Relaxed structures from a DFT study of these cases:
- an O vacancy with added F near the interface of amorphous HfO2 on amorphous In3GaZn2O8
- an O vacancy near the interface of amorphous HfO2 on amorphous In3GaZn2O8

They can include metastable forms and reference structures, such as a clean host or a free molecule. Learned potentials proposed many of the starting structures, and made any amorphous part.

A periodic cell (FGa10Hf40In30O159Zn20, charge +1), relaxed in HSE06:
260
Lattice="11 0 0 0 11 0 0 0 26.6804" pbc="T T T"
O 4.347 5.77 0.326
In 1.718 9.241 0.273
O 5.053 0.009 0.526
Ga 0.833 4.068 0.744
O 3.477 8.279 0.72
In 9.644 1.815 0.948
O 10.511 5.387 0.911
Zn 5.068 1.873 1.087
O 0.407 7.779 1.116
O 7.026 5.303 1.426
Zn 6.909 7.397 1.425
O 7.442 9.656 1.469
O 8.863 7.35 1.579
In 9.628 9.39 1.795
In 1.896 0.933 1.949
O 0.599 2.584 1.904
O 0.713 10.198 1.919
O 1.941 5.051 1.966
In 4.845 9.51 1.962
In 3.663 6.514 2.102
Zn 7.222 0.399 2.287
In 8.895 5.265 2.337
O 3.559 2.147 2.415
Zn 5.934 4.121 2.436
Ga 0.736 6.452 2.394
O 9.245 0.403 2.476
O 6.433 2.269 2.509
O 9.169 3.205 2.762
O 5.378 7.619 2.761
O 3.115 10.4 2.946
Zn 3.02 3.806 3.266
O 2.124 7.338 3.27
O 4.601 5.027 3.444
O 5.775 10.693 3.546
O 10.504 5.948 3.651
In 1.556 9.228 3.735
Zn 4.234 0.856 3.817
Zn 7.77 2.416 3.946
O 10.276 9.092 3.896
In 10.992 3.377 3.98
O 7.903 5.627 4.225
O 0.652 1.303 4.299
In 9.953 0.115 4.516
In 5.763 6.569 4.65
In 9.235 7.38 4.655
O 1.85 3.95 4.771
O 8.015 0.657 4.927
O 7.272 8.079 4.878
In 6.624 9.919 5.313
O 3.472 1.333 5.469
O 9.809 3.694 5.639
O 7.078 3.074 5.656
O 3.847 6.881 5.73
Ga 8.091 4.643 5.826
O 1.861 9.181 5.798
In 1.525 1.229 6.231
In 2.601 5.241 6.205
O 6.308 5.469 6.316
O 4.732 9.698 6.34
O 10.684 0.036 6.527
O 9.886 7.925 6.537
Ga 3.382 8.43 6.591
Zn 5.498 3.57 6.822
Ga 4.244 0.41 6.867
In 7.619 1.407 6.92
Zn 0.299 9.169 6.962
O 7.437 10.349 7.186
O 5.562 1.556 7.38
O 8.782 5.321 7.439
O 3.814 4.196 7.465
O 1.014 5.527 7.458
In 10.557 3.991 7.651
O 2.714 0.336 7.859
O 0.839 2.29 7.917
Ga 9.122 7.064 7.921
O 9.076 2.28 8.043
Zn 6.451 6.009 8.123
O 2.951 8.091 8.402
In 10.317 0.559 8.559
O 7.523 7.574 8.723
O 6.347 4.027 8.766
O 0.514 9.73 8.872
Zn 1.399 6.684 8.977
In 7.025 9.692 9.076
O 10.377 7.01 9.271
Zn 5.407 1.323 9.393
Zn 2.097 2.027 9.378
In 4.334 4.439 9.489
In 2.631 9.925 9.464
O 4.948 10.398 9.57
O 7.279 1.159 9.696
In 8.035 3.297 9.675
O 5.314 6.374 9.725
O 9.06 10.016 9.712
O 10.013 4.228 9.774
O 3.986 2.46 9.902
O 2.685 5.625 10.19
Ga 10.506 8.772 10.258
O 10.413 1.203 10.504
In 3.747 7.342 10.649
O 2.286 0.505 10.736
O 1.284 7.888 10.742
Ga 9.767 5.898 10.764
In 6.963 7.07 10.981
O 7.957 5.274 11.09
O 6.589 9.083 11.116
In 8.53 0.536 11.232
O 1.622 3 11.159
O 9.127 7.65 11.313
O 3.501 9.149 11.512
Ga 5.11 10.138 11.541
In 10.592 3.034 11.59
O 8.483 2.674 11.709
Zn 0.735 0.376 11.844
In 3.541 1.941 11.937
In 2.022 4.823 12.052
O 10.801 9.666 12.05
O 5.405 0.896 12.217
O 4.002 4.059 12.15
O 10.833 5.22 12.155
O 5.209 6.804 12.438
Zn 7.851 4.162 12.7
In 1.317 8.31 12.779
O 8.049 10.675 13.016
O 10.793 1.51 13.146
In 9.093 8.773 13.074
Ga 4.911 5.17 13.245
O 2.168 6.443 13.453
O 2.591 1.002 13.555
O 5.167 9.862 13.633
O 6.386 4.244 13.799
O 1.21 3.896 13.92
O 10.643 7.535 13.889
Zn 5.782 8.033 13.914
O 7.646 7.668 13.993
Hf 6.338 0.415 14.193
F 9.251 4.434 14.195
Hf 0.127 5.643 14.348
Zn 3.354 10.373 14.334
Zn 9.762 0.75 14.693
Hf 1.173 2.034 14.677
O 2.227 8.774 14.653
O 4.295 5.338 15.001
O 5.219 1.962 15.067
O 8.048 0.464 15.38
Hf 3.083 6.995 15.389
O 0.458 10.965 15.393
Zn 8.24 6.779 15.543
O 10.42 2.48 15.645
O 4.859 7.991 15.648
Hf 5.803 3.929 15.761
O 1.467 5.875 15.945
O 9.918 5.841 16.047
O 5.817 10.775 16.147
O 2.447 2.403 16.22
O 3.089 10.747 16.286
O 7.477 2.833 16.359
O 6.97 5.451 16.383
Hf 9.253 3.864 16.508
Hf 1.35 9.762 16.664
Hf 4.324 1.246 16.822
O 7.626 7.962 17.035
Hf 5.78 8.949 17.175
Hf 7.77 0.945 17.305
O 4.651 3.42 17.324
O 2.466 7.843 17.283
O 10.756 8.265 17.368
O 0.123 4.153 17.629
Hf 0.686 6.462 17.75
O 9.45 10.715 17.67
Hf 2.005 3.339 17.906
O 9.242 2.132 18.208
O 8.643 4.697 18.239
O 5.927 1.291 18.293
Hf 7.064 6.046 18.348
Hf 9.015 8.832 18.341
O 5.301 7.397 18.413
O 4.482 9.895 18.515
O 7.197 10.042 18.493
O 1.268 10.686 18.46
O 3.353 1.907 18.664
O 2.19 5.19 18.749
O 0.891 2.15 19.112
Hf 10.481 0.585 19.221
O 5.976 4.818 19.317
Hf 5.231 3.007 19.442
Hf 3.621 8.15 19.402
Hf 10.057 3.698 19.466
O 10.681 5.882 19.54
O 8.339 7.209 19.491
O 1.488 7.702 19.715
O 10.018 9.5 19.981
Hf 5.883 10.698 20.019
Hf 2.492 0.685 20.077
O 6.818 2.445 20.496
O 4.505 1.038 20.709
O 9.828 1.95 20.693
O 8.713 4.512 20.749
Hf 1.53 5.779 20.68
O 3.617 6.581 20.685
O 2.699 9.712 20.72
O 5.057 9.033 20.895
O 0.632 0.194 20.99
O 0.494 3.991 21.046
O 4.301 3.695 21.152
Hf 9.29 6.359 21.155
Hf 0.696 9.082 21.187
O 7.313 10.632 21.365
O 2.297 1.923 21.709
O 0.109 6.99 21.885
Hf 7.472 3.485 21.994
Hf 0.316 2.136 22.086
O 8.03 7.623 22.099
Hf 4.398 5.494 22.247
O 6.413 5.213 22.391
O 2.259 5.637 22.563
Hf 3.899 9.136 22.598
Hf 4.149 2.145 22.653
Hf 8.204 9.536 22.665
O 1.96 8.568 22.812
O 10.221 9.409 22.785
O 4.208 0.032 23.112
O 8.865 5.385 23.086
O 6.19 2.352 23.251
O 8.889 2.623 23.267
O 4.801 7.378 23.273
O 4.039 4.043 23.639
O 0.598 0.676 23.717
O 0.426 3.243 23.814
Hf 7.267 6.594 23.808
Hf 1.352 6.881 23.844
O 8.621 10.921 24.244
O 7.286 8.653 24.267
Hf 9.722 4.211 24.543
O 3.208 1.816 24.554
Hf 7.535 1.704 24.674
Hf 10.514 10.248 24.688
O 3.748 9.201 24.843
O 6.139 0.195 24.94
O 10.934 5.913 24.908
O 5.756 5.805 24.996
O 2.813 6.315 25.056
O 0.597 8.511 25.24
Hf 4.131 0.114 25.263
Hf 1.175 1.898 25.26
O 8.04 3.511 25.474
O 8.41 6.258 25.493
Hf 3.855 4.339 25.606
Hf 4.496 7.397 25.595
Hf 7.301 9.895 26.079
O 10.857 0.564 26.192
O 10.595 3.118 26.2
O 9.305 9.15 26.213
O 2.165 3.512 26.27
Zn 6.766 4.692 26.301
O 5.273 3.184 26.392
Hf 10.027 7.11 26.363
O 2.386 0.291 26.511
O 7.955 0.964 26.627
O 6.05 8.303 26.558

A periodic cell (FGa10Hf40In30O159Zn20, charge +1), relaxed in HSE06:
260
Lattice="11 0 0 0 11 0 0 0 26.6804" pbc="T T T"
O 4.343 5.791 0.325
In 1.716 9.254 0.266
O 5.065 0.027 0.518
Ga 0.831 4.088 0.743
O 3.475 8.294 0.712
In 9.643 1.833 0.949
O 10.508 5.404 0.908
Zn 5.082 1.887 1.097
O 0.403 7.798 1.117
O 7.033 5.313 1.42
Zn 6.905 7.399 1.416
O 7.429 9.683 1.47
O 8.857 7.365 1.571
In 9.614 9.403 1.788
In 1.904 0.951 1.931
O 0.606 2.599 1.9
O 0.7 10.225 1.893
O 1.942 5.074 1.957
In 4.855 9.523 1.952
In 3.661 6.533 2.106
Zn 7.223 0.414 2.323
In 8.899 5.276 2.341
O 3.569 2.158 2.419
Zn 5.941 4.133 2.432
Ga 0.733 6.467 2.394
O 9.244 0.416 2.468
O 6.449 2.286 2.506
O 9.18 3.214 2.752
O 5.38 7.632 2.751
O 3.115 10.414 2.909
Zn 3.027 3.823 3.252
O 2.117 7.364 3.261
O 4.609 5.039 3.433
O 5.762 10.705 3.545
O 10.497 5.97 3.648
In 1.531 9.258 3.682
Zn 4.211 0.854 3.831
O 10.256 9.097 3.878
Zn 7.782 2.451 3.951
In 0.01 3.354 3.982
O 7.897 5.619 4.23
O 0.659 1.279 4.293
In 9.94 0.116 4.505
In 5.764 6.573 4.647
O 1.855 3.98 4.744
In 9.232 7.385 4.656
O 8.003 0.67 4.904
O 7.274 8.085 4.856
In 6.618 9.92 5.3
O 3.462 1.302 5.495
O 9.8 3.662 5.62
O 7.068 3.086 5.664
O 3.826 6.893 5.662
O 1.844 9.296 5.732
Ga 8.088 4.647 5.838
In 1.522 1.091 6.231
In 2.607 5.245 6.201
O 6.314 5.5 6.334
O 4.736 9.688 6.319
O 9.901 7.878 6.546
Ga 3.343 8.452 6.498
O 10.646 10.989 6.51
Zn 5.501 3.574 6.845
Ga 4.251 0.385 6.893
In 7.625 1.401 6.901
Zn 0.314 9.129 6.956
O 7.455 10.339 7.166
O 5.571 1.546 7.369
O 3.831 4.234 7.479
O 8.805 5.267 7.452
O 1.016 5.486 7.455
In 10.587 3.938 7.622
O 2.736 0.274 7.907
O 0.84 2.208 7.899
Ga 9.147 7.001 7.932
O 9.084 2.256 8.035
Zn 6.367 6.027 8.148
O 2.812 8.088 8.232
In 10.313 0.525 8.541
O 7.533 7.537 8.719
O 6.329 4.037 8.773
Zn 1.47 6.701 8.938
O 0.492 9.717 8.853
In 7.035 9.655 9.046
Zn 2.154 1.894 9.319
O 10.399 6.96 9.29
Zn 5.433 1.306 9.374
In 4.317 4.441 9.522
In 2.634 9.766 9.505
O 5.025 10.372 9.546
O 7.302 1.157 9.682
In 8.029 3.292 9.654
O 10.038 4.178 9.75
O 9.054 9.959 9.717
O 5.274 6.401 9.805
O 4.004 2.427 9.873
O 2.672 5.657 10.194
Ga 10.511 8.739 10.237
O 10.422 1.101 10.509
O 2.325 0.414 10.741
O 1.29 7.981 10.72
Ga 9.785 5.82 10.77
In 7.005 7.058 10.925
O 7.962 5.222 11.04
O 1.656 2.937 11.098
In 3.795 7.165 11.118
In 8.509 0.479 11.215
O 6.685 9.097 11.159
O 9.15 7.571 11.329
In 10.613 2.957 11.482
O 3.597 9.13 11.486
Ga 5.17 10.129 11.502
O 8.5 2.634 11.697
Zn 0.766 0.307 11.831
In 3.549 1.923 11.901
O 4.069 4.082 12.045
In 2.033 4.774 11.999
O 10.787 9.623 12.144
O 5.441 0.885 12.22
O 10.848 5.081 12.167
O 5.458 6.742 12.534
Zn 7.76 4.1 12.65
In 1.249 8.175 12.791
O 10.823 1.508 13.124
O 2.687 6.587 13.115
In 9.151 8.64 13.097
O 8.184 10.688 13.077
Ga 4.903 5.124 13.276
O 2.592 1.049 13.556
O 5.178 9.881 13.668
O 1.479 3.912 13.841
O 6.315 4.073 13.81
O 10.691 7.261 13.864
Zn 5.823 8.064 13.963
F 8.889 4.971 14.069
Hf 6.334 0.445 14.205
O 7.687 7.901 14.23
Zn 3.326 10.37 14.279
Zn 9.695 0.493 14.369
Hf 10.977 5.262 14.406
Hf 1.147 2.069 14.645
O 2.144 8.794 14.613
O 4.315 5.344 15.032
O 5.171 1.929 15.114
O 10.476 3.269 15.245
O 8.079 0.629 15.348
Hf 3.061 7.02 15.325
O 0.361 0.116 15.439
Zn 8.296 6.779 15.59
O 4.821 7.999 15.662
Hf 5.759 3.914 15.787
O 1.452 5.834 15.79
O 9.917 5.844 16.191
O 3.074 10.708 16.249
O 5.889 10.784 16.178
O 2.352 2.339 16.251
O 7.055 5.375 16.404
O 7.39 2.825 16.453
Hf 9.118 3.9 16.641
Hf 1.307 9.77 16.648
Hf 4.293 1.198 16.854
O 7.588 7.925 17.104
O 2.343 7.843 17.166
Hf 5.767 8.947 17.185
Hf 7.747 0.922 17.285
O 4.545 3.416 17.321
O 10.705 8.279 17.348
Hf 0.61 6.408 17.604
O 0.134 4.146 17.66
O 9.42 10.723 17.693
Hf 2.045 3.356 17.912
O 9.318 2.18 18.067
O 5.913 1.289 18.312
O 8.638 4.749 18.361
Hf 7.045 6.085 18.364
O 5.272 7.417 18.428
Hf 9.003 8.832 18.377
O 1.267 10.684 18.443
O 4.464 9.929 18.502
O 7.181 10.036 18.51
O 3.358 1.892 18.678
O 2.174 5.253 18.687
O 0.924 2.158 19.125
Hf 10.501 0.599 19.2
O 5.936 4.825 19.268
Hf 5.224 3.011 19.449
Hf 10.113 3.727 19.491
O 10.7 5.939 19.523
O 8.313 7.226 19.532
Hf 3.638 8.2 19.468
O 1.543 7.788 19.78
O 10.025 9.518 19.988
Hf 5.882 10.725 20.024
Hf 2.491 0.721 20.11
O 6.837 2.486 20.48
O 9.83 1.969 20.645
Hf 1.546 5.838 20.631
O 4.514 1.071 20.728
O 3.645 6.578 20.666
O 8.776 4.515 20.807
O 2.715 9.776 20.774
O 5.048 9.05 20.896
O 0.621 0.223 20.986
O 0.525 4.016 21.033
O 4.308 3.712 21.155
Hf 9.302 6.383 21.167
Hf 0.705 9.114 21.21
O 7.305 10.656 21.369
O 2.291 1.947 21.735
O 0.114 7.02 21.887
Hf 7.473 3.514 21.995
Hf 0.302 2.158 22.087
O 8.039 7.647 22.112
Hf 4.395 5.518 22.255
O 6.417 5.243 22.378
O 2.26 5.673 22.533
Hf 3.897 9.171 22.631
Hf 4.154 2.174 22.665
Hf 8.204 9.56 22.67
O 1.965 8.594 22.836
O 10.22 9.43 22.793
O 4.215 0.065 23.125
O 8.864 5.421 23.108
O 6.197 2.378 23.246
O 8.91 2.641 23.248
O 4.804 7.403 23.272
O 4.036 4.066 23.641
O 0.592 0.702 23.71
O 0.435 3.269 23.806
Hf 7.265 6.623 23.814
Hf 1.349 6.89 23.833
O 8.627 10.946 24.237
O 7.279 8.684 24.268
Hf 9.73 4.231 24.539
O 3.213 1.846 24.564
Hf 7.546 1.721 24.667
Hf 10.513 10.268 24.693
O 3.758 9.229 24.848
O 6.145 0.224 24.934
O 10.933 5.931 24.91
O 5.751 5.82 24.993
O 2.815 6.33 25.042
O 0.592 8.528 25.239
Hf 4.137 0.145 25.272
Hf 1.177 1.92 25.256
O 8.04 3.536 25.452
O 8.399 6.294 25.503
Hf 3.856 4.355 25.612
Hf 4.493 7.413 25.599
Hf 7.295 9.923 26.085
O 10.861 0.588 26.187
O 10.595 3.137 26.196
O 9.3 9.177 26.212
O 2.162 3.532 26.27
Zn 6.769 4.708 26.295
O 5.274 3.202 26.399
Hf 10.024 7.129 26.364
O 2.387 0.31 26.503
O 7.963 0.989 26.613
O 6.049 8.321 26.556

A periodic cell (FGa10Hf40In30O160Zn20, charge -1), relaxed in r2SCAN:
261
Lattice="11 0 0 0 11 0 0 0 26.6804" pbc="T T T"
O 7.88 0.896 0.023
In 1.715 9.232 0.234
O 4.311 5.639 0.327
O 4.984 0.021 0.571
Ga 0.871 4.096 0.737
O 3.47 8.243 0.74
In 9.595 1.871 0.912
O 10.525 5.399 0.937
Zn 5.022 1.915 1.053
O 0.423 7.766 1.097
O 6.987 5.317 1.47
Zn 6.916 7.415 1.458
O 7.389 9.604 1.478
O 8.87 7.344 1.599
In 9.597 9.411 1.768
O 0.576 2.619 1.911
O 0.685 10.199 1.884
In 1.852 0.947 1.993
O 1.937 5.036 2.019
In 4.83 9.496 1.982
Zn 7.185 0.43 2.139
In 3.647 6.477 2.088
In 8.881 5.265 2.336
O 3.546 2.164 2.407
Ga 0.718 6.448 2.397
O 9.21 0.424 2.458
O 6.391 2.286 2.49
Zn 5.908 4.131 2.483
O 9.121 3.199 2.757
O 5.362 7.598 2.771
O 3.102 10.416 2.957
Zn 3.009 3.791 3.307
O 2.105 7.327 3.293
O 4.578 5.015 3.501
O 5.786 10.728 3.517
O 10.505 5.917 3.677
In 1.516 9.234 3.691
Zn 4.245 0.873 3.807
Zn 7.719 2.403 3.939
O 10.249 9.095 3.877
In 10.98 3.392 3.963
O 0.682 1.277 4.243
O 7.885 5.63 4.242
In 9.933 0.135 4.486
In 5.756 6.582 4.665
In 9.225 7.383 4.653
O 1.842 3.909 4.817
O 8.002 0.696 4.949
O 7.268 8.101 4.88
In 6.63 9.96 5.292
O 3.493 1.358 5.467
O 9.79 3.657 5.636
O 7.04 3.098 5.661
O 3.83 6.916 5.684
Ga 8.084 4.647 5.844
O 1.833 9.295 5.75
In 1.532 1.194 6.207
In 2.6 5.269 6.204
O 4.731 9.72 6.313
O 6.305 5.51 6.366
O 10.654 0.059 6.501
O 9.886 7.947 6.542
Ga 3.342 8.479 6.515
Ga 4.246 0.424 6.88
Zn 5.487 3.6 6.854
In 7.618 1.435 6.952
Zn 0.303 9.188 6.961
O 7.439 10.36 7.193
O 5.553 1.583 7.404
O 8.81 5.317 7.443
O 3.81 4.234 7.493
O 1.008 5.546 7.462
In 10.574 3.99 7.653
O 2.723 0.319 7.885
O 0.85 2.27 7.918
Ga 9.134 7.06 7.925
O 9.072 2.333 8.073
Zn 6.354 6.068 8.173
O 2.841 8.105 8.258
In 10.316 0.59 8.547
O 7.526 7.56 8.741
O 6.324 4.086 8.796
O 0.493 9.771 8.849
Zn 1.47 6.736 8.96
In 7.015 9.678 9.08
Zn 2.132 1.947 9.35
O 10.405 7.03 9.27
Zn 5.404 1.319 9.409
In 4.302 4.471 9.543
In 2.641 9.808 9.507
O 4.965 10.389 9.584
O 7.275 1.211 9.689
In 8.013 3.363 9.737
O 9.046 10.034 9.716
O 10.044 4.242 9.788
O 5.263 6.435 9.829
O 3.982 2.454 9.895
O 2.64 5.647 10.221
Ga 10.509 8.804 10.243
O 10.425 1.206 10.509
O 2.315 0.462 10.738
O 1.329 8.024 10.697
Ga 9.795 5.912 10.757
In 6.999 7.071 11.002
O 8 5.263 11.147
In 3.745 7.195 11.119
In 8.517 0.565 11.232
O 1.647 2.962 11.19
O 6.647 9.106 11.158
O 9.155 7.664 11.32
In 10.6 3.033 11.593
O 3.544 9.166 11.579
Ga 5.148 10.135 11.562
Zn 0.758 0.386 11.829
O 8.49 2.692 11.755
In 3.565 1.925 11.943
O 4.05 4.082 12.108
In 2.026 4.792 12.102
O 10.802 9.696 12.064
O 5.44 0.893 12.23
O 10.866 5.25 12.156
O 5.402 6.789 12.548
In 1.352 8.353 12.781
Zn 8.036 4.217 12.879
O 8.067 10.709 13.031
O 2.616 6.601 13.141
In 9.124 8.802 13.087
O 10.828 1.497 13.153
Ga 4.952 5.141 13.277
O 2.632 1.016 13.601
O 5.209 9.862 13.677
O 6.391 4.147 13.788
O 10.701 7.517 13.847
O 1.204 3.925 13.952
Zn 5.858 8.053 14.023
O 7.718 7.716 14.075
Hf 6.378 0.405 14.23
Hf 10.953 5.596 14.338
O 9.206 4.554 14.378
Zn 3.385 10.38 14.375
Zn 9.804 0.679 14.676
Hf 1.176 2.028 14.704
O 2.265 8.78 14.656
O 4.324 5.33 15.027
O 5.215 1.944 15.068
O 8.117 0.346 15.41
Hf 3.146 7.043 15.397
O 0.531 10.956 15.393
Zn 8.258 6.755 15.592
O 10.403 2.39 15.671
O 4.921 8.015 15.722
Hf 5.845 3.918 15.754
O 1.447 5.982 15.758
O 2.462 2.408 16.243
O 9.955 5.938 16.221
O 5.846 10.763 16.184
O 7.505 2.777 16.329
Hf 9.246 3.861 16.409
O 6.98 5.441 16.407
O 3.148 10.712 16.35
Hf 1.359 9.746 16.74
Hf 4.357 1.232 16.808
O 7.668 7.95 17.09
Hf 7.868 0.903 17.316
O 2.525 7.897 17.274
Hf 5.862 8.963 17.287
O 4.708 3.438 17.353
O 10.816 8.274 17.359
O 0.096 4.074 17.567
Hf 0.558 6.34 17.602
O 9.581 10.682 17.711
Hf 1.993 3.315 17.938
O 8.633 4.623 18.222
O 5.981 1.34 18.255
O 9.217 2.045 18.344
Hf 7.096 5.999 18.397
O 5.32 7.315 18.412
Hf 9.104 8.808 18.377
O 2.109 5.275 18.463
O 7.287 10.093 18.488
O 1.377 10.651 18.532
O 3.393 1.885 18.66
O 4.66 9.851 18.746
O 0.876 2.121 19.135
Hf 3.627 8.17 19.326
Hf 10.47 0.512 19.392
Hf 5.221 2.944 19.374
Hf 10.03 3.661 19.468
O 6.116 4.699 19.453
O 10.694 5.853 19.509
O 8.362 7.17 19.499
O 1.699 7.628 19.916
O 10.263 9.34 19.935
Hf 2.61 0.627 20.099
Hf 6.354 0.059 20.18
O 6.903 2.146 20.434
O 3.448 4.752 20.46
Hf 1.595 5.616 20.6
O 4.583 1.114 20.739
O 9.906 1.966 20.799
O 8.712 4.47 20.796
O 2.959 9.717 20.755
O 8.196 10.8 20.903
O 0.765 0.159 21.058
O 0.484 3.992 21.073
O 4.301 7.469 21.065
Hf 9.325 6.361 21.216
Hf 0.828 9.022 21.276
F 5.126 3.46 21.447
O 2.404 2.032 21.649
O 5.987 9.789 21.769
Hf 7.374 3.438 21.935
O 0.119 7.005 21.944
Hf 4.42 5.556 22.018
Hf 0.43 2.14 22.095
O 8.027 7.66 22.06
O 6.458 5.242 22.394
O 2.421 5.957 22.436
Hf 8.054 9.613 22.517
Hf 4.144 9.053 22.602
Hf 4.15 2.033 22.762
O 10.166 9.434 22.756
O 2.068 8.637 22.885
O 8.919 5.494 23.12
O 4.026 0.039 23.189
O 6.173 2.238 23.291
O 8.717 2.765 23.329
O 3.981 4.081 23.479
O 5.049 7.389 23.481
O 0.648 0.681 23.728
O 0.383 3.245 23.811
Hf 7.231 6.628 23.817
Hf 1.371 6.948 23.83
O 8.559 0.003 24.181
O 7.412 8.647 24.303
Hf 9.676 4.253 24.568
Hf 10.445 10.265 24.605
O 3.261 1.909 24.653
Hf 7.467 1.724 24.767
O 10.964 5.923 24.926
O 3.798 9.152 24.887
O 6.095 0.135 24.967
O 5.783 5.671 25.04
O 2.819 6.277 25.016
O 0.571 8.534 25.209
Hf 4.091 0.076 25.307
Hf 1.145 1.912 25.298
Hf 3.913 4.238 25.482
O 8.416 6.177 25.536
Hf 4.506 7.299 25.608
O 8.146 3.435 25.698
Hf 7.282 9.825 26.046
O 10.769 0.61 26.155
O 5.376 3.05 26.232
O 10.65 3.162 26.208
O 9.306 9.163 26.22
O 2.201 3.525 26.279
Zn 6.808 4.669 26.349
Hf 10.035 7.109 26.34
O 2.326 0.302 26.502
O 6.067 8.226 26.544
